Relaxed crystal structures

Cd4TeSe3 (P-43m), relaxed in r2SCAN+rVV10:
{"group": "P-43m", "cell": {"a": 6.206}, "sites": [["Cd", "4e", 0.2589, 0.2589, 0.2589], ["Te", "1a", 0, 0, 0], ["Se", "3c", 0, 0.5, 0.5]]}

Cd4Te3Se (Pmm2), relaxed in r2SCAN+rVV10:
{"group": "Pmm2", "cell": {"a": 4.538, "b": 9.084, "c": 6.394}, "sites": [["Cd", "1a", 0, 0, 0], ["Cd", "1b", 0, 0.5, 0.0353], ["Cd", "2h", 0.5, 0.2618, 0.5], ["Te", "1c", 0.5, 0, 0.2603], ["Te", "2g", 0, 0.2581, 0.7595], ["Se", "1d", 0.5, 0.5, 0.2581]]}

Cd3TeSe2 (Fdd2), relaxed in r2SCAN+rVV10:
{"group": "Fdd2", "cell": {"a": 8.821, "b": 26.462, "c": 12.468}, "sites": [["Cd", "16b", 0.0005, 0.2442, 0], ["Cd", "16b", 0.0106, 0.0804, 0.5064], ["Cd", "16b", 0.0111, 0.418, 0.5096], ["Te", "16b", 0.0012, 0.3309, 0.1297], ["Se", "8a", 0, 0, 0.1314], ["Se", "8a", 0, 0, 0.6313], ["Se", "16b", 0.0002, 0.1649, 0.13]]}

K2Cd3Te4 (Pnma), relaxed in r2SCAN+rVV10:
{"group": "Pnma", "cell": {"a": 15.122, "b": 11.254, "c": 7.33}, "sites": [["K", "4a", 0, 0, 0], ["K", "4c", 0.0335, 0.25, 0.4758], ["Cd", "4c", 0.2985, 0.25, 0.7272], ["Cd", "8d", 0.2436, 0.0969, 0.1567], ["Te", "4c", 0.1346, 0.25, 0.9178], ["Te", "4c", 0.3571, 0.25, 0.3666], ["Te", "8d", 0.1315, 0.5306, 0.3872]]}

Mg2Cd3TeS4 (I-4m2), relaxed in r2SCAN+rVV10:
{"group": "I-4m2", "cell": {"a": 4.211, "c": 28.906}, "sites": [["Mg", "4e", 0, 0, 0.4066], ["Cd", "2a", 0, 0, 0], ["Cd", "4e", 0, 0, 0.1875], ["Te", "2c", 0, 0.5, 0.25], ["S", "4f", 0, 0.5, 0.0495], ["S", "4f", 0, 0.5, 0.6375]]}

Mg2Cd3TeS4 (Cm), relaxed in r2SCAN+rVV10:
{"group": "Cm", "cell": {"a": 13.814, "b": 4.192, "c": 10.218, "beta": 120.27}, "sites": [["Te", "2a", 0, 0, 0], ["S", "2a", 0.808, 0, 0.2098], ["S", "2a", 0.616, 0, 0.4268], ["S", "2a", 0.3944, 0, 0.5732], ["S", "2a", 0.1852, 0, 0.7833], ["Cd", "2a", 0.0124, 0, 0.2813], ["Mg", "2a", 0.8, 0, 0.4441], ["Mg", "2a", 0.5949, 0, 0.6515], ["Cd", "2a", 0.3781, 0, 0.8097], ["Cd", "2a", 0.2196, 0, 0.0524]]}

MgCd4TeS4 (I-4), relaxed in r2SCAN+rVV10:
{"group": "I-4", "cell": {"a": 9.38, "c": 5.935}, "sites": [["Te", "2a", 0, 0, 0], ["Mg", "2c", 0, 0.5, 0.25], ["Cd", "8g", 0.2142, 0.1095, 0.2767], ["S", "8g", 0.4036, 0.1885, 0.9933]]}

Cd4TeS3 (R3m), relaxed in r2SCAN+rVV10:
{"group": "R3m", "cell": {"a": 4.249, "c": 41.767}, "sites": [["Cd", "3a", 0, 0, 0], ["Cd", "3a", 0, 0, 0.2364], ["Cd", "3a", 0, 0, 0.4906], ["Cd", "3a", 0, 0, 0.745], ["Te", "3a", 0, 0, 0.3038], ["S", "3a", 0, 0, 0.0603], ["S", "3a", 0, 0, 0.5514], ["S", "3a", 0, 0, 0.8058]]}

Cd4TeS3 (P-43m), relaxed in r2SCAN+rVV10:
{"group": "P-43m", "cell": {"a": 6.017}, "sites": [["Cd", "4e", 0.2645, 0.2645, 0.2645], ["Te", "1a", 0, 0, 0], ["S", "3c", 0, 0.5, 0.5]]}

Cd4TeS3 (I-42m), relaxed in r2SCAN+rVV10:
{"group": "I-42m", "cell": {"a": 6.023, "c": 11.982}, "sites": [["Te", "2a", 0, 0, 0], ["S", "2b", 0, 0, 0.5], ["S", "4d", 0, 0.5, 0.25], ["Cd", "8i", 0.2681, 0.2681, 0.1327]]}
